Relaxed structures: P6/mmm ScB2(10-11) on Fm-3m HfO2(111)

4 cells of ScB2(10-11) on 5 of HfO2(111), with [1-210] along [1-21]; the film is strained by −0.1% and −1.8% in the plane and +0.3% along its normal. The learned potential PET-MAD placed the film on the substrate, for up to three pairs of terminations. DFT then relaxed up to 6 Å on each side of the interface, with the rest of the substrate held and the rest of the film rigid, and the same atoms of each slab alone.

The interface (48 B, 35 Hf, 70 O and 24 Sc atoms), relaxed in r2SCAN+rVV10:
177
Lattice="0 6.1702 0 -8.9059 -3.0851 0 0 0 46.08" pbc="T T F"
O -8.904 -1.029 6.895
O -5.342 -1.029 6.895
O -7.123 2.056 6.895
O -3.56 2.056 6.895
O -1.779 5.142 6.895
Hf -7.128 -0.006 7.694
Hf -3.565 -0.006 7.694
Hf -5.346 3.079 7.694
Hf -1.784 3.079 7.694
Hf -0.003 6.164 7.694
O -7.124 -2.058 8.426
O -8.905 1.027 8.426
O -5.343 1.027 8.426
O -1.78 1.027 8.426
O -3.561 4.112 8.426
O -7.125 -0.002 9.828
O -3.562 -0.002 9.828
O -5.343 3.083 9.828
O -1.781 3.083 9.828
O 0 6.168 9.828
Hf -7.131 -2.059 10.569
Hf -5.35 1.026 10.569
Hf -1.787 1.026 10.569
Hf -3.569 4.111 10.569
Hf -0.006 4.111 10.569
O -5.344 -1.03 11.297
O -7.125 2.055 11.297
O -3.563 2.055 11.297
O 0 2.055 11.297
O -1.782 5.14 11.297
O -7.125 -2.057 12.765
O -5.343 1.028 12.765
O -1.781 1.028 12.765
O -3.562 4.114 12.765
O 0 4.114 12.765
Hf -5.343 -1.028 13.492
Hf -7.125 2.057 13.492
Hf -3.562 2.057 13.492
Hf 0 2.057 13.492
Hf -1.781 5.142 13.492
O -7.125 0 14.219
O -3.562 0 14.219
O 0 0 14.219
O -5.343 3.085 14.219
O -1.781 3.085 14.219
O -5.343 -1.028 15.673
O -7.125 2.057 15.673
O -3.562 2.057 15.673
O 0 2.057 15.673
O -1.781 5.142 15.673
Hf -7.125 0 16.401
Hf -3.562 0 16.401
Hf 0 0 16.401
Hf -5.343 3.085 16.401
Hf -1.781 3.085 16.401
O -7.125 -2.057 17.128
O -5.343 1.028 17.128
O -1.781 1.028 17.128
O -3.562 4.114 17.128
O 0 4.114 17.128
O -7.125 0 18.582
O -3.562 0 18.582
O 0 0 18.582
O -5.343 3.085 18.582
O -1.781 3.085 18.582
Hf -7.125 -2.057 19.309
Hf -5.343 1.028 19.309
Hf -1.781 1.028 19.309
Hf -3.562 4.114 19.309
Hf 0 4.114 19.309
O -5.343 -1.028 20.036
O -7.125 2.057 20.036
O -3.562 2.057 20.036
O 0 2.057 20.036
O -1.781 5.142 20.036
O -1.796 1.008 21.427
O -5.321 0.974 21.461
O -3.626 4.15 21.484
O -7.027 -2.092 21.594
O -8.873 1.06 21.554
Hf -3.541 2.05 22.125
Hf -5.341 -1.025 22.247
Hf -1.767 5.109 22.212
Hf -7.052 2.057 22.334
Hf -0.093 2.135 22.261
O -1.897 3.08 22.839
O -0.093 0.106 22.918
O -7.024 0.023 23
O -3.448 0.049 23.071
O -5.197 2.811 23.158
O -5.256 -1.209 24.366
O -0.02 2.321 24.37
O -7.353 2.061 24.479
O -1.557 4.956 24.683
Hf -0.101 0.345 25
Hf -6.904 0.035 25.142
Hf -3.515 -0.325 25.164
O -2.162 1.245 25.235
O -5.033 1.075 25.367
Hf -5.549 3.07 25.413
O -7.227 -1.95 25.712
Hf -1.543 3.171 25.727
O -3.572 3.752 25.85
O -8.406 0.569 26.461
O -0.418 0.632 27.029
B -5.811 -0.82 28.047
B -1.513 0.645 27.997
B -5.851 2.311 27.973
Sc -8.322 -0.85 28.125
Sc -8.365 2.117 28.115
B -1.525 3.735 28.087
Sc -3.93 3.82 28.097
Sc -4.013 0.742 28.221
B -6.366 0.712 28.604
B -1.996 2.191 28.633
B -6.405 3.801 28.627
B -2.017 5.301 28.628
B -7.565 -2.396 30.011
B -3.117 -0.852 30.048
B -7.566 0.683 29.995
B -3.116 2.222 30.049
Sc -5.585 -0.85 30.424
Sc -1.155 0.675 30.426
Sc -5.598 2.238 30.394
Sc -1.147 3.759 30.385
B -8.106 -0.86 30.728
B -8.109 2.225 30.719
B -3.667 0.685 30.761
B -3.65 3.765 30.751
B -4.768 0.686 32.198
B -0.309 2.228 32.182
B -4.756 3.765 32.186
B -0.307 5.305 32.183
Sc -7.26 -2.407 32.521
Sc -2.81 -0.861 32.533
Sc -7.26 0.678 32.524
Sc -2.808 2.22 32.535
B -5.315 -0.863 32.899
B -0.862 0.68 32.899
B -5.315 2.222 32.899
B -0.862 3.765 32.899
B -6.421 -0.863 34.342
B -1.968 0.679 34.342
B -6.421 2.222 34.342
B -1.968 3.764 34.342
Sc -4.459 0.682 34.696
Sc -0.006 2.224 34.696
Sc -4.459 3.767 34.696
Sc -0.006 5.309 34.696
B -6.966 -2.406 35.048
B -2.513 -0.863 35.048
B -6.966 0.679 35.048
B -2.513 2.222 35.048
B -8.055 -2.406 36.51
B -3.602 -0.864 36.51
B -8.055 0.679 36.51
B -3.602 2.221 36.51
Sc -6.099 -0.862 36.801
Sc -1.646 0.68 36.801
Sc -6.099 2.223 36.801
Sc -1.646 3.765 36.801
B -8.579 -0.864 37.217
B -4.126 0.679 37.217
B -8.579 2.221 37.217
B -4.126 3.764 37.217
B -5.297 0.678 38.692
B -0.844 2.221 38.692
B -5.297 3.763 38.692
B -0.844 5.306 38.692
Sc -7.77 -2.405 39.067
Sc -3.317 -0.862 39.067
Sc -7.77 0.68 39.067
Sc -3.317 2.223 39.067
B -5.87 -0.867 39.155
B -1.417 0.675 39.155
B -5.87 2.218 39.155
B -1.417 3.761 39.155

The strained slab of P6/mmm ScB2(10-11) alone (48 B and 24 Sc atoms), relaxed in r2SCAN+rVV10:
72
Lattice="0 6.1702 0 -8.9059 -3.0851 0 0 0 25.6" pbc="T T F"
Sc -8.325 -0.877 7.346
B -5.779 -0.877 7.272
Sc -3.873 0.665 7.346
B -1.326 0.666 7.272
Sc -8.325 2.208 7.346
B -5.779 2.208 7.272
Sc -3.873 3.751 7.346
B -1.326 3.751 7.272
B -6.349 0.664 7.754
B -1.896 2.207 7.754
B -6.349 3.749 7.754
B -1.896 5.292 7.754
B -7.528 -2.42 9.201
B -3.075 -0.878 9.201
B -7.528 0.665 9.201
B -3.075 2.207 9.201
Sc -5.541 -0.878 9.604
Sc -1.088 0.665 9.604
Sc -5.541 2.207 9.604
Sc -1.088 3.75 9.604
B -8.051 -0.878 9.911
B -3.598 0.664 9.911
B -8.051 2.207 9.911
B -3.598 3.749 9.911
B -4.697 0.664 11.368
B -0.244 2.207 11.368
B -4.697 3.749 11.368
B -0.244 5.292 11.368
Sc -7.196 -2.422 11.703
Sc -2.743 -0.879 11.703
Sc -7.196 0.663 11.703
Sc -2.743 2.206 11.703
B -5.246 -0.88 12.079
B -0.793 0.662 12.079
B -5.246 2.205 12.079
B -0.793 3.747 12.079
B -6.352 -0.881 13.523
B -1.899 0.662 13.523
B -6.352 2.204 13.523
B -1.899 3.747 13.523
Sc -8.843 -0.878 13.877
Sc -4.39 0.664 13.877
Sc -8.843 2.207 13.877
Sc -4.39 3.749 13.877
B -6.896 0.662 14.229
B -2.443 2.205 14.229
B -6.896 3.747 14.229
B -2.443 5.29 14.229
B -7.985 -2.424 15.691
B -3.532 -0.881 15.691
B -7.985 0.661 15.691
B -3.532 2.204 15.691
Sc -6.03 -0.88 15.982
Sc -1.577 0.663 15.982
Sc -6.03 2.206 15.982
Sc -1.577 3.748 15.982
B -8.509 -0.881 16.397
B -4.056 0.661 16.397
B -8.509 2.204 16.397
B -4.056 3.746 16.397
B -5.228 0.661 17.873
B -0.775 2.203 17.873
B -5.228 3.746 17.873
B -0.775 5.288 17.873
Sc -7.701 -2.422 18.248
Sc -3.248 -0.88 18.248
Sc -7.701 0.663 18.248
Sc -3.248 2.205 18.248
B -5.801 -0.884 18.336
B -1.348 0.658 18.336
B -5.801 2.201 18.336
B -1.348 3.743 18.336
